Relaxed crystal structures

Ti2NbMo2 (R-3m), relaxed in revTPSS:
{"group": "R-3m", "cell": {"a": 4.483, "c": 13.909}, "sites": [["Ti", "6c", 0, 0, 0.2086], ["Nb", "3a", 0, 0, 0], ["Mo", "6c", 0, 0, 0.4061]]}

Ti4NbIn3 (Cmmm), relaxed in r2SCAN:
{"group": "Cmmm", "cell": {"a": 9.555, "b": 6.545, "c": 4.718}, "sites": [["Ti", "4e", 0.25, 0.25, 0], ["Ti", "4j", 0, 0.2449, 0.5], ["Nb", "2b", 0.5, 0, 0], ["In", "2a", 0, 0, 0], ["In", "4h", 0.265, 0, 0.5]]}

Ti8Nb (I4/mmm), relaxed in r2SCAN:
{"group": "I4/mmm", "cell": {"a": 8.764, "c": 4.084}, "sites": [["Ti", "8h", 0.3311, 0.3311, 0], ["Ti", "8i", 0.3359, 0, 0], ["Nb", "2a", 0, 0, 0]]}

Ti8Nb (C2/m), relaxed in r2SCAN:
{"group": "C2/m", "cell": {"a": 9.802, "b": 4.675, "c": 8.333, "beta": 124.49}, "sites": [["Nb", "2a", 0, 0, 0], ["Ti", "4i", 0.0024, 0, 0.3351], ["Ti", "4i", 0.3338, 0, 0.3885], ["Ti", "4i", 0.3325, 0, 0.7223], ["Ti", "4i", 0.334, 0, 0.0559]]}
